Relaxed structures from a DFT study of one Xe atom in borophosphosilicate glass with three B and two P to 14 Si (modelled as Si28B6P4O75)

They can include metastable forms, forms that only their symmetry keeps from distorting, and reference structures, such as a clean host or a free molecule. Many lattices were held, and may come from another functional. Learned potentials proposed many of the starting structures, and made any amorphous part.

A cell of the film with one added Xe (6 B, 75 O, 4 P, 28 Si and 1 Xe atoms), relaxed in r2SCAN+rVV10:
114
Lattice="11.586 -0.1033 0.2494 -0.1051 11.793 0.2544 0.2481 0.2535 11.7058" pbc="T T T"
O 8.67 1.189 0.347
Si 7.566 2.381 0.342
O 2.191 8.351 0.583
Si 1.959 6.729 0.678
O 0.383 6.431 0.782
O 6.174 1.769 0.9
B 6.051 7.859 1.139
O 9.891 7.989 1.096
Si 5.647 10.504 1.162
O 7.261 10.716 1.23
O 7.978 3.624 1.264
O 0.921 10.291 1.383
O 5.303 8.957 1.472
Si 10.62 6.724 1.802
O 2.179 0.749 1.884
O 9.635 5.49 1.935
O 2.809 6.156 1.922
O 11.126 0.438 2.143
O 6.25 6.92 2.108
Si 5.393 1.278 2.212
O 4.976 11.475 2.279
O 4.031 2.114 2.356
O 10.163 2.876 2.441
Si 9.061 4.056 2.369
Si 0.823 11.562 2.386
B 2.784 1.666 2.687
Si 10.146 1.368 3.013
O 8.649 0.716 3.073
O 11.114 7.213 3.291
Si 2.958 6.095 3.532
O 6.255 1.543 3.569
Si 5.895 7.164 3.685
O 2.19 2.124 3.824
O 8.326 4.159 3.801
O 0.828 10.915 3.845
O 4.368 6.707 3.987
O 2.758 4.642 4.142
O 1.716 6.996 4.134
O 6.072 8.704 4.098
Si 7.488 0.72 4.214
P 0.201 6.55 4.228
Xe 9.309 9.44 4.207
O 11.514 5.015 4.486
O 6.966 6.333 4.535
O 10.646 1.389 4.564
Si 2.788 3.214 4.873
O 6.781 11.096 4.917
Si 7.619 4.947 5.012
B 1.152 10.743 5.137
O 4.326 2.956 5.259
Si 5.986 9.755 5.305
O 8.177 1.394 5.528
O 4.426 10.066 5.549
O 6.429 4.037 5.573
O 11.305 7.216 5.732
O 2.216 11.379 5.698
Si 9.751 1.6 5.886
O 0.383 9.89 5.876
B 5.465 3.179 5.983
O 8.757 5.309 6.119
O 1.881 3.104 6.213
O 10.021 3.027 6.538
Si 0.304 8.427 6.516
O 6.606 9.091 6.645
Si 3.463 10.844 6.579
O 4.335 0.296 6.948
O 10.256 0.482 6.957
O 1.771 7.975 7.003
O 5.644 2.519 7.154
Si 9.512 4.389 7.212
O 0.885 1.105 7.712
Si 1.762 2.503 7.708
O 3.035 9.847 7.774
Si 4.653 1.518 7.948
O 10.859 5.063 7.866
B 2.575 8.589 7.943
O 10.834 8.366 7.969
Si 7.143 9.353 8.136
O 8.665 9.915 8.05
P 11.004 0.552 8.337
O 3.221 2.201 8.329
O 8.453 4.069 8.359
O 0.95 3.566 8.621
O 3.707 5.329 8.833
Si 10.037 9.504 8.776
O 1.129 5.981 8.936
O 6.165 10.405 8.867
O 11.03 10.812 8.911
O 5.932 4.502 8.995
O 7.198 7.972 8.96
O 2.909 7.896 9.061
O 5.502 1.032 9.223
P 11.657 4.721 9.185
B 5 5.438 9.29
O 10.369 1.354 9.37
Si 2.616 6.358 9.469
Si 7.466 4.378 9.567
Si 6.174 11.527 10.036
O 5.31 6.543 10.052
O 9.73 8.886 10.24
O 7.799 5.8 10.298
Si 6.832 7.098 10.262
O 10.85 4.614 10.387
O 7.746 11.721 10.45
O 7.515 3.141 10.566
O 2.58 10.781 10.956
O 2.711 6.235 11.066
O 0.439 9.412 11.069
O 5.399 11.079 11.372
O 6.858 7.988 11.601
Si 10.416 9.326 11.634
P 1.75 9.923 11.772
Si 8.529 11.7 11.887
O 9.887 10.814 11.955

A cell of the film with one added Xe (6 B, 75 O, 4 P, 28 Si and 1 Xe atoms), relaxed in r2SCAN+rVV10:
114
Lattice="11.5217 0.0742 -0.0318 0.0749 11.6752 -0.374 -0.0308 -0.3733 11.58" pbc="T T T"
O 1.996 3.365 0.204
Si 8.474 8.126 0.244
O 3.791 10.428 0.245
Si 3.592 3.612 0.322
O 1.906 6.526 0.344
O 4.208 7.677 0.344
O 6.321 11.088 0.252
Si 7.164 0.734 0.399
O 3.982 5.192 0.362
Si 0.269 0.762 0.477
O 9.143 9.569 0.47
P 3.403 6.569 0.819
O 11.102 11.331 0.839
O 8.59 0.479 1.102
O 9.494 5.128 1.094
O 6.455 1.985 1.165
Si 5.034 10.784 1.187
Si 9.581 10.919 1.218
B 1.158 3.197 1.284
O 0.383 2.085 1.401
O 4.07 2.992 1.73
O 8.267 7.407 1.69
Si 5.23 1.994 2.225
O 1.155 4.136 2.272
Si 8.85 6.006 2.289
O 5.424 9.699 2.327
O 4.626 0.504 2.358
O 3.243 6.472 2.381
Xe 1.48 9.145 2.47
O 9.46 10.711 2.815
O 7.606 5.215 2.956
O 10.04 6.297 3.337
O 5.346 5.397 3.489
O 5.707 2.523 3.683
Si 3.831 5.814 3.75
B 6.627 5.809 3.707
B 5.334 9.799 3.693
Si 1.458 3.971 3.854
O 11.332 0.454 4.171
O 1.517 2.402 4.201
O 2.933 4.553 4.165
O 4.231 10.394 4.238
Si 10.258 11.057 4.174
O 6.325 9.336 4.496
O 6.923 6.815 4.561
O 0.359 4.796 4.694
Si 10.57 5.815 4.781
O 10.941 9.738 4.826
Si 0.939 1.158 5.041
O 3.669 6.91 4.975
O 6.865 0.977 5.196
P 5.719 2.059 5.173
O 4.397 1.251 5.332
Si 7.149 8.214 5.299
O 8.714 8.554 5.279
Si 3.738 11.504 5.279
O 2.1 0.117 5.434
O 9.384 4.98 5.483
O 10.955 7.16 5.605
O 9.191 -0.022 5.67
Si 10.248 8.608 5.751
O 5.899 3.122 6.144
Si 8.143 1.05 6.248
O 8.773 2.524 6.21
O 0.233 1.747 6.364
P 4.138 6.594 6.454
O 5.321 5.751 6.56
Si 9.187 3.987 6.748
O 4.016 11.033 6.789
O 6.757 8.22 6.876
O 4.371 8.003 7.094
O 2.873 5.991 7.161
O 10.384 9.054 7.294
O 1.763 3.634 7.361
Si 0.374 2.854 7.512
O 10.659 3.944 7.463
O 7.588 0.541 7.658
O 8.115 4.656 7.726
B 5.68 8.033 7.679
Si 2.726 4.672 8.129
O 10.894 -0.172 8.532
O 4.821 1.378 8.511
O 4.107 3.958 8.462
Si 10.241 10.062 8.522
O 6.022 10.699 8.501
Si 4.538 -0.213 8.6
Si 7.477 11.422 8.67
O 9.422 1.851 8.923
O 0.418 1.987 8.922
O 8.692 10.352 8.884
O 5.758 7.901 9.013
Si 4.975 2.823 9.204
Si 7.533 4.542 9.222
P 10.68 1.206 9.264
O 6.492 3.318 9.346
O 3.557 11.064 9.372
O 2.046 5.145 9.503
O 6.801 5.904 9.673
O 11.089 9.476 9.758
B 6.562 7.227 9.891
O 0.533 7.267 9.925
B 0.68 8.617 9.976
O 8.803 4.318 10.204
O 1.911 9.15 10.199
O 7.289 0.638 10.4
Si 1.06 5.877 10.529
Si 2.764 10.451 10.632
O 4.338 2.58 10.684
O 10.818 0.895 10.766
O 11.326 4.985 10.801
O 9.454 6.789 10.99
O 7.09 7.903 10.957
Si 9.755 5.196 11.142
O 1.683 -0.075 11.552

A cell of the film with one added Xe (6 B, 75 O, 4 P, 28 Si and 1 Xe atoms), relaxed in r2SCAN+rVV10:
114
Lattice="11.5217 0.0742 -0.0318 0.0749 11.6752 -0.374 -0.0308 -0.3733 11.58" pbc="T T T"
O 2.013 3.377 0.212
Si 8.505 8.142 0.181
O 1.852 6.6 0.325
O 4.181 7.699 0.321
O 3.761 10.395 0.338
O 6.309 11.034 0.271
Si 7.16 0.668 0.374
Si 3.598 3.655 0.372
O 9.24 9.547 0.395
Si 0.345 0.713 0.456
O 3.911 5.237 0.555
O 11.182 11.281 0.824
P 3.329 6.654 0.856
O 8.622 0.398 0.987
O 9.49 5.204 1.092
O 6.48 1.924 1.161
Si 5.036 10.751 1.237
Si 9.644 10.892 1.162
B 1.18 3.168 1.286
O 0.507 1.998 1.418
O 8.282 7.484 1.647
O 4.097 2.956 1.735
Si 5.262 1.968 2.232
O 1.085 4.125 2.253
Si 8.791 6.07 2.264
O 4.66 0.481 2.398
O 3.091 6.704 2.415
O 5.431 9.676 2.388
O 7.467 5.334 2.839
O 9.507 10.726 2.762
Xe 9.314 2.67 3.1
O 5.223 5.574 3.423
O 9.928 6.313 3.376
B 6.522 5.935 3.626
O 5.749 2.519 3.683
Si 3.707 5.957 3.734
B 5.282 9.809 3.746
Si 1.402 3.998 3.837
O 2.856 4.65 4.098
Si 10.328 11.035 4.12
O 11.463 0.373 4.158
O 1.526 2.438 4.216
O 4.138 10.385 4.23
O 6.884 6.897 4.507
O 6.254 9.409 4.609
O 0.285 4.797 4.677
O 10.96 9.666 4.717
Si 10.494 5.808 4.796
O 3.534 6.987 5.009
Si 0.957 1.19 5.059
O 6.939 0.973 5.186
P 5.781 2.042 5.173
O 4.477 1.213 5.334
Si 7.122 8.252 5.319
O 8.684 8.61 5.282
Si 3.753 11.51 5.311
O 9.32 4.983 5.526
O 9.289 -0.001 5.624
O 2.131 0.217 5.558
O 10.898 7.144 5.62
Si 10.236 8.614 5.711
Si 8.211 1.02 6.246
O 5.95 3.1 6.152
O 0.167 1.801 6.328
O 8.774 2.515 6.329
O 5.25 5.738 6.439
P 4.083 6.61 6.443
Si 9.157 4.004 6.805
O 4.061 11.008 6.802
O 6.764 8.165 6.902
O 4.371 7.999 7.101
O 2.859 6.004 7.215
O 10.415 9.113 7.232
O 1.737 3.651 7.35
Si 0.342 2.879 7.505
O 10.638 3.983 7.504
O 7.666 0.445 7.634
B 5.673 8.001 7.69
O 8.093 4.699 7.774
Si 2.732 4.647 8.133
Si 4.658 11.395 8.247
O 4.112 3.899 8.398
O 10.899 -0.151 8.539
Si 10.282 10.062 8.503
O 6.073 10.627 8.46
O 4.824 1.321 8.606
Si 7.515 11.362 8.658
O 0.405 2.003 8.908
O 8.739 10.312 8.919
O 9.406 1.844 8.996
O 5.726 7.836 9.019
Si 4.976 2.807 9.212
P 10.684 1.216 9.289
O 6.5 3.283 9.333
Si 7.517 4.526 9.265
O 3.645 10.916 9.398
O 2.094 5.08 9.547
O 11.169 9.461 9.701
O 6.765 5.865 9.762
O 0.547 7.215 9.811
B 6.546 7.203 9.908
B 0.726 8.56 9.928
O 8.791 4.286 10.236
O 1.956 9.047 10.242
O 7.251 0.583 10.374
Si 1.062 5.856 10.498
Si 2.806 10.359 10.65
O 4.355 2.699 10.707
O 10.871 0.904 10.787
O 11.323 4.97 10.78
O 9.453 6.782 10.917
O 7.112 7.936 10.914
Si 9.755 5.198 11.126
O 1.726 -0.127 11.463

A cell of the film with one added Xe (6 B, 75 O, 4 P, 28 Si and 1 Xe atoms), relaxed in r2SCAN+rVV10:
114
Lattice="11.5217 0.0742 -0.0318 0.0749 11.6752 -0.374 -0.0308 -0.3733 11.58" pbc="T T T"
O 6.372 10.951 0.245
Si 7.156 0.618 0.278
O 1.944 3.338 0.266
O 4.316 7.563 0.293
Si 8.486 8.034 0.294
O 3.815 10.303 0.283
Si 3.539 3.559 0.399
O 1.947 6.554 0.391
Si 0.397 0.684 0.481
O 9.126 9.486 0.545
O 3.943 5.119 0.61
O 11.168 11.206 0.721
O 8.664 0.429 0.801
P 3.438 6.573 0.888
O 6.442 1.862 1.055
O 9.453 4.978 1.125
Si 9.607 10.919 1.084
Si 5.084 10.656 1.193
B 1.156 3.112 1.374
O 0.538 1.908 1.54
O 4.031 2.822 1.74
O 8.124 7.274 1.685
Si 5.256 1.875 2.163
O 1.066 4.095 2.314
Si 8.718 5.867 2.269
O 5.456 9.579 2.348
O 4.701 0.378 2.359
O 3.256 6.694 2.449
O 9.395 11.01 2.675
O 7.441 5.08 2.894
O 9.869 6.196 3.337
O 5.779 2.456 3.582
O 5.226 5.427 3.611
B 6.55 5.737 3.703
B 5.316 9.723 3.707
Si 3.748 5.989 3.848
Si 1.374 4.027 3.902
Si 10.27 11.12 4.016
O 11.376 0.523 4.177
O 2.758 4.791 4.218
O 4.228 10.386 4.2
O 1.584 2.478 4.279
O 10.853 9.649 4.355
O 6.996 6.716 4.531
O 6.249 9.234 4.56
O 0.187 4.735 4.723
Si 10.436 5.809 4.788
Si 0.985 1.208 5.067
P 5.766 2.073 5.092
O 3.712 7.093 5.055
O 6.911 0.995 5.165
Si 3.767 11.511 5.245
O 4.461 1.251 5.306
Si 7.129 8.115 5.301
O 8.658 8.603 5.349
O 2.138 0.146 5.4
O 10.888 7.209 5.456
Si 10.27 8.698 5.53
O 9.24 -0.081 5.606
O 9.259 5.038 5.582
O 5.919 3.217 5.979
O 8.902 2.476 6.085
Si 8.222 1.028 6.164
O 0.328 1.782 6.423
P 3.189 7.323 6.537
O 1.88 7.944 6.635
Si 9.165 3.921 6.753
O 6.645 7.899 6.83
O 4.021 11.044 6.757
O 10.639 9.471 6.899
O 3.328 5.904 7.194
O 4.317 8.154 7.204
O 1.777 3.793 7.358
O 10.645 3.959 7.443
Si 0.421 2.948 7.521
O 7.68 0.61 7.603
B 5.605 7.912 7.693
O 7.994 4.315 7.769
Si 2.867 4.679 8.157
Xe 9.387 7.028 8.249
Si 4.714 11.354 8.177
Si 10.434 10.181 8.309
O 6.149 10.572 8.255
O 4.188 3.833 8.453
Si 7.563 11.36 8.526
O 11.077 -0.017 8.576
O 4.898 1.276 8.583
O 8.864 10.389 8.697
O 9.473 1.88 9.03
O 0.469 2.166 8.975
O 5.739 7.728 9.018
P 10.782 1.32 9.336
Si 4.99 2.714 9.295
Si 7.541 4.369 9.314
O 3.761 10.903 9.392
O 2.198 5.166 9.548
O 11.239 9.431 9.483
O 6.507 3.161 9.566
O 6.733 5.718 9.7
B 0.784 8.558 9.841
B 6.571 7.061 9.88
O 0.589 7.215 9.928
O 2.01 9.064 10.135
O 8.879 4.319 10.219
O 7.203 0.491 10.275
Si 1.141 5.85 10.56
Si 2.868 10.341 10.607
O 4.235 2.557 10.717
O 10.983 1.019 10.832
O 11.411 4.937 10.844
O 7.19 7.766 10.877
Si 9.838 5.12 11.222
O 9.607 6.725 11.222
O 1.783 -0.163 11.487

A cell of the film with one added Xe (6 B, 75 O, 4 P, 28 Si and 1 Xe atoms), relaxed in r2SCAN+rVV10:
114
Lattice="11.5217 0.0742 -0.0318 0.0749 11.6752 -0.374 -0.0308 -0.3733 11.58" pbc="T T T"
O 2.151 3.284 0.212
Si 8.571 8.075 0.194
O 3.687 10.39 0.249
O 1.824 6.699 0.303
O 6.257 11.054 0.257
Si 7.153 0.667 0.417
Si 3.694 3.737 0.436
O 4.161 7.787 0.387
Si 0.313 0.721 0.454
O 9.258 9.495 0.494
O 3.859 5.338 0.551
O 11.165 11.291 0.839
P 3.283 6.746 0.882
O 8.6 0.373 1.055
O 6.512 1.922 1.24
Si 4.928 10.804 1.161
Si 9.641 10.878 1.218
B 1.282 3.134 1.27
O 9.693 5.158 1.296
O 0.533 2.008 1.408
O 8.255 7.384 1.626
O 4.199 3.151 1.844
O 4.476 0.578 2.194
Si 5.238 1.998 2.241
O 1.223 4.114 2.217
Si 8.815 6.031 2.337
O 3.002 6.771 2.436
O 5.261 9.776 2.355
O 9.53 10.775 2.826
O 7.469 5.273 2.856
O 5.201 5.726 3.304
B 6.514 6.039 3.478
O 9.846 6.377 3.51
Si 3.699 6.068 3.747
B 5.254 9.712 3.713
O 5.659 2.389 3.769
Si 1.479 4.042 3.815
O 2.899 4.736 4.136
O 11.433 0.531 4.152
O 1.605 2.494 4.235
O 6.891 7.12 4.209
Si 10.383 11.108 4.158
O 6.436 9.61 4.405
O 4.053 9.749 4.415
O 0.322 4.843 4.591
O 11.083 9.761 4.727
O 4.886 0.331 4.839
Si 10.565 5.864 4.85
Si 1.107 1.167 4.994
O 3.63 7.049 5.037
P 5.678 1.626 5.13
Si 7.222 8.398 5.121
O 2.291 0.103 5.172
O 7.15 1.144 5.198
O 8.8 8.656 5.161
Si 3.771 11.138 5.193
O 11.002 7.213 5.617
O 9.38 0.021 5.724
O 9.49 5.019 5.698
Si 10.338 8.679 5.679
Si 8.341 1.094 6.319
O 5.151 2.332 6.287
O 8.956 2.572 6.344
Xe 6.149 5.037 6.322
O 0.556 1.61 6.444
P 3.2 7.362 6.52
O 2.004 8.173 6.656
O 6.785 8.22 6.674
O 3.984 11.114 6.775
Si 9.494 3.971 6.931
O 4.454 8.043 7.12
O 3.124 5.94 7.192
O 10.37 9.172 7.206
O 2.076 3.527 7.444
O 11.033 3.901 7.433
B 5.776 7.951 7.544
Si 0.687 2.746 7.565
O 7.706 0.573 7.694
O 8.582 4.609 8.077
Si 2.914 4.683 8.196
O 6.049 10.694 8.397
Si 10.248 10.082 8.498
Si 4.528 -0.246 8.605
O 10.894 -0.133 8.588
O 4.306 4.031 8.62
Si 7.49 11.406 8.665
O 4.743 1.341 8.798
O 5.982 7.678 8.842
O 9.571 1.997 8.924
O 8.701 10.34 8.899
O 0.579 1.924 8.997
P 10.761 1.252 9.309
Si 5.098 2.815 9.331
O 6.67 3.174 9.27
O 3.583 10.843 9.318
Si 7.731 4.38 9.422
O 2.135 5.141 9.53
O 11.087 9.419 9.695
O 6.93 5.74 9.776
B 6.739 7.092 9.808
O 0.469 7.172 9.768
B 0.653 8.519 9.876
O 1.885 9.004 10.183
O 7.265 0.591 10.413
Si 1.067 5.864 10.483
O 8.816 4.12 10.588
Si 2.723 10.329 10.568
O 10.802 0.951 10.821
O 11.404 4.891 10.821
O 7.257 7.879 10.805
O 4.606 2.802 10.872
O 9.556 6.675 11.025
Si 9.867 5.1 11.302
O 1.64 -0.151 11.367

A cell of the film with one added Xe (6 B, 75 O, 4 P, 28 Si and 1 Xe atoms), relaxed in r2SCAN+rVV10:
114
Lattice="11.4951 -0.2187 0.25 -0.2227 11.9696 -0.2084 0.2532 -0.2089 11.893" pbc="T T T"
B 1.711 1.52 0.165
O 4.849 7.06 0.243
O 1.955 2.854 0.357
O 3.914 4.617 0.623
O 6.544 5.166 0.611
O 11.288 10.101 0.823
O 5.264 9.552 0.946
Si 5.066 5.679 1.043
O 1.08 0.77 1.12
O 4.515 1.344 1.112
O 8.62 3.559 1.117
Si 2.731 3.802 1.403
Si 0.631 11.295 1.581
Xe 9.82 6.615 1.802
O 1.746 4.821 2.148
O 2.03 10.638 2.051
B 4.441 2.013 2.325
O 6.378 11.562 2.271
Si 5.691 10.115 2.389
O 7.946 1.657 2.512
O 3.461 2.907 2.552
P 8.518 3.109 2.594
O 4.996 5.91 2.631
O 10.044 2.827 2.901
O 6.772 9.148 3.132
O 11.185 11.18 3.132
Si 6.724 0.943 3.311
O 5.382 1.819 3.281
O 4.372 10.341 3.266
O 7.797 3.979 3.51
Si 2.806 10.62 3.483
O 8.643 10.558 3.544
Si 1.53 5.404 3.631
O 1.972 6.96 3.633
B 7.993 9.353 3.731
O 0.605 2.392 3.915
Si 9.956 11.301 4.132
O 11.457 5.138 4.217
Si 5.183 6.305 4.185
P 10.661 2.277 4.276
O 2.791 0.115 4.355
O 2.28 9.415 4.427
O 9.875 0.946 4.542
O 6.719 6.544 4.518
O 4.337 7.667 4.488
O 8.562 8.391 4.514
Si 2.742 7.894 4.7
O 2.335 4.622 4.791
O 7.102 0.777 4.889
O 4.643 5.13 5.151
O 9.17 5.851 5.161
Si 8.063 7.009 5.229
O 10.061 3.266 5.339
Si 10.417 4.895 5.404
B 3.484 4.527 5.532
O 10.267 10.676 5.583
B 2.778 0.439 5.687
P 6.301 0.825 6.243
O 2.211 1.581 6.165
O 5.09 1.625 6.234
O 2.353 7.44 6.199
O 5.828 11.269 6.299
O 3.021 11.446 6.346
O 3.45 3.87 6.723
O 11.052 5.208 6.841
O 7.828 7.342 6.788
O 8.038 10.155 7.028
Si 9.565 10.715 7.036
O 7.367 1.269 7.29
Si 2.423 2.744 7.266
Si 6.478 10.316 7.449
O 0.987 3.438 7.59
O 5.589 8.989 7.59
B 2.584 11.383 7.623
O 9.776 0.31 7.7
Si 2.155 7.374 7.797
O 1.25 11.153 7.834
Si 0.371 4.895 7.889
O 10.42 9.789 8.035
O 1.535 5.954 8.233
O 1.113 8.541 8.188
Si 8.672 1.335 8.279
O 9.141 2.856 8.345
Si 7.722 6.817 8.298
O 8.396 5.365 8.388
Si 0.397 9.945 8.438
O 3.583 7.563 8.525
O 2.95 2.157 8.68
O 6.155 6.741 8.745
O 3.419 11.612 8.68
Si 5.103 7.986 8.789
O 6.377 11.056 8.864
Si 9.204 4.233 9.196
O 10.77 4.608 9.344
O 8.493 7.887 9.255
Si 3.423 1.028 9.716
O 8.32 0.85 9.788
O 0.224 10.187 10.042
Si 7.318 11.488 10.091
O 5.248 8.684 10.256
O 4.822 1.454 10.388
O 8.331 10.287 10.445
O 8.48 4.082 10.619
Si 8.562 8.695 10.651
O 2.326 0.73 10.877
O 0.959 8.056 11.255
O 10.018 8.533 11.339
P 11.527 8.952 11.473
O 6.613 -0.103 11.554
O 7.434 8.079 11.63
Si 5.716 1.238 11.702
Si 5.81 8.229 11.713
O 6.716 2.48 11.829
Si 7.682 3.743 11.953

A cell of the film with one added Xe (6 B, 75 O, 4 P, 28 Si and 1 Xe atoms), relaxed in r2SCAN+rVV10:
114
Lattice="11.4951 -0.2187 0.25 -0.2227 11.9696 -0.2084 0.2532 -0.2089 11.893" pbc="T T T"
Si 7.439 4.025 0.092
B 1.854 1.474 0.211
O 4.753 7.105 0.251
O 2.024 2.825 0.378
O 6.509 5.242 0.543
O 3.912 4.641 0.649
O 11.316 10.089 0.878
Si 5.044 5.731 1.039
O 5.18 9.594 0.952
O 4.513 1.42 1.096
O 1.245 0.719 1.173
O 8.603 3.765 1.218
Si 2.741 3.812 1.425
Si 0.688 11.265 1.626
O 1.724 4.82 2.138
O 2.062 10.573 2.11
O 6.39 11.586 2.213
B 4.453 2.058 2.327
Si 5.684 10.148 2.376
O 7.952 1.713 2.468
O 3.476 2.945 2.593
P 8.51 3.169 2.643
O 5.054 5.962 2.628
O 10.041 2.869 2.911
O 6.778 9.169 3.085
O 11.218 11.207 3.156
Si 6.742 0.963 3.262
O 5.406 1.843 3.26
O 4.412 10.383 3.321
Si 2.834 10.607 3.54
O 8.666 10.556 3.516
O 7.789 3.951 3.633
Si 1.485 5.42 3.61
O 1.973 6.961 3.622
B 7.995 9.359 3.697
O 0.608 2.394 3.905
Si 9.961 11.318 4.123
O 11.4 5.193 4.154
Si 5.169 6.295 4.202
P 10.665 2.294 4.273
O 2.783 0.091 4.419
O 9.866 0.965 4.522
O 4.326 7.652 4.522
O 8.54 8.381 4.481
O 2.302 9.4 4.47
O 6.681 6.539 4.632
Si 2.732 7.871 4.719
O 7.092 0.745 4.841
O 2.246 4.626 4.796
O 4.576 5.084 5.085
O 9.148 5.867 5.167
O 10.086 3.284 5.345
Si 8.054 7.031 5.263
Si 10.408 4.922 5.382
B 3.418 4.497 5.495
O 10.245 10.706 5.583
B 2.749 0.37 5.761
O 5.016 1.53 6.144
P 6.259 0.782 6.175
O 2.31 7.401 6.202
O 2.18 1.5 6.273
O 5.831 11.224 6.256
O 2.922 11.325 6.396
O 3.413 3.827 6.681
O 11.068 5.239 6.808
O 7.889 7.402 6.828
Si 9.556 10.747 7.041
O 8.039 10.156 7.053
O 7.295 1.282 7.224
Si 2.39 2.733 7.293
Si 6.462 10.287 7.427
O 5.563 8.962 7.55
O 0.946 3.428 7.566
O 9.718 0.346 7.688
B 2.621 11.387 7.717
Si 2.134 7.351 7.802
Si 0.349 4.892 7.866
O 10.463 9.856 8.022
O 1.337 11.148 8.12
Si 8.58 1.354 8.235
O 1.518 5.932 8.249
O 1.104 8.526 8.208
O 9.037 2.877 8.329
Si 7.75 6.866 8.336
O 8.381 5.396 8.401
O 3.576 7.529 8.508
Si 0.391 9.923 8.512
O 3.784 -0.205 8.836
O 2.917 2.253 8.753
O 6.181 6.789 8.778
Si 5.083 7.992 8.78
O 6.318 10.982 8.859
Si 9.168 4.241 9.191
O 10.739 4.597 9.307
O 8.535 7.9 9.329
O 8.159 0.854 9.714
Si 3.514 1.126 9.73
O 0.081 10.056 10.103
Si 7.244 11.473 10.072
O 5.166 8.712 10.244
O 4.908 1.625 10.371
O 8.292 10.307 10.467
O 8.488 4.106 10.639
Si 8.512 8.715 10.729
O 2.521 0.683 10.94
Xe 10.844 1.509 11.141
O 0.808 7.943 11.362
O 6.549 -0.088 11.534
O 7.33 8.108 11.64
O 9.89 8.532 11.575
P 11.428 8.881 11.584
Si 5.747 1.309 11.708
Si 5.712 8.272 11.713
O 6.807 2.488 11.928

A cell of the film with one added Xe (6 B, 75 O, 4 P, 28 Si and 1 Xe atoms), relaxed in r2SCAN+rVV10:
114
Lattice="11.4951 -0.2187 0.25 -0.2227 11.9696 -0.2084 0.2532 -0.2089 11.893" pbc="T T T"
B 1.73 1.513 0.152
O 2.026 2.845 0.29
O 4.797 7.153 0.316
O 6.522 5.252 0.522
O 3.905 4.684 0.643
O -0.157 10.359 0.553
O 5.25 9.661 0.949
Si 5.068 5.742 1.05
O 8.561 3.661 1.127
O 1.114 0.81 1.151
O 4.582 1.37 1.157
Si 2.726 3.822 1.369
Si 0.664 11.317 1.579
O 2.064 10.649 2.031
O 1.682 4.802 2.087
B 4.42 2.031 2.363
Si 5.688 10.147 2.418
O 6.386 11.595 2.38
O 7.807 1.779 2.517
O 3.441 2.936 2.534
P 8.456 3.199 2.596
O 5.108 5.906 2.648
O 9.973 2.838 2.866
O 6.763 9.133 3.106
O 11.209 11.176 3.124
O 4.371 10.33 3.309
Si 6.67 1.001 3.382
O 5.279 1.801 3.387
O 7.797 4.099 3.527
O 8.669 10.498 3.504
Si 2.798 10.594 3.482
Si 1.438 5.395 3.562
O 1.928 6.935 3.592
B 7.999 9.304 3.684
O 0.558 2.375 3.833
O 11.352 5.165 4.119
Si 9.953 11.288 4.091
P 10.616 2.265 4.216
Si 5.156 6.272 4.221
O 2.742 0.066 4.38
O 8.561 8.305 4.426
O 2.244 9.38 4.393
O 9.829 0.929 4.461
O 4.296 7.637 4.458
O 2.202 4.591 4.737
O 6.642 6.527 4.74
Si 2.704 7.859 4.665
O 7.1 0.878 4.951
O 4.517 5.079 5.104
O 9.13 5.819 5.239
O 10.046 3.242 5.306
Si 8.06 7.009 5.282
Si 10.4 4.873 5.377
B 3.354 4.464 5.464
O 10.262 10.707 5.558
B 2.696 0.357 5.713
O 2.081 1.474 6.185
O 2.323 7.419 6.168
P 6.312 0.926 6.315
O 5.109 1.734 6.33
O 2.992 11.394 6.373
O 5.813 11.38 6.376
O 3.314 3.769 6.633
O 11.127 5.147 6.781
O 7.958 7.476 6.828
O 8.031 10.228 6.996
Si 9.573 10.749 7.014
Si 2.347 2.641 7.268
O 7.403 1.332 7.35
Si 6.492 10.404 7.484
O 5.545 9.116 7.6
O 9.811 0.341 7.7
O 0.942 3.356 7.664
B 2.578 11.286 7.657
Si 2.179 7.327 7.77
Si 0.403 4.861 7.868
O 1.256 11.04 7.899
O 10.415 9.767 7.968
O 1.62 5.874 8.184
O 1.086 8.437 8.2
Si 8.734 1.387 8.304
O 9.182 2.919 8.348
Si 7.841 6.955 8.341
O 8.457 5.472 8.408
Si 0.352 9.837 8.44
O 3.624 7.555 8.466
O 2.937 2.025 8.651
O 3.429 11.5 8.706
O 6.279 6.972 8.79
Si 5.103 8.093 8.794
Xe 5.469 4.036 8.923
O 6.485 11.073 8.939
Si 9.241 4.304 9.194
O 10.808 4.678 9.325
O 8.655 7.957 9.334
Si 3.414 0.923 9.727
O 8.423 0.893 9.822
O 0.07 10.02 10.032
Si 7.433 11.534 10.154
O 5.13 8.758 10.284
O 4.803 1.307 10.437
O 8.439 10.333 10.539
O 8.539 4.131 10.623
Si 8.591 8.728 10.754
O 2.29 0.67 10.874
O 0.91 7.987 11.354
O 6.732 -0.04 11.617
O 7.357 8.135 11.602
O 9.957 8.473 11.602
P 11.48 8.883 11.553
Si 5.753 1.247 11.727
Si 5.742 8.313 11.726
O 6.688 2.548 11.773
Si 7.66 3.81 11.91
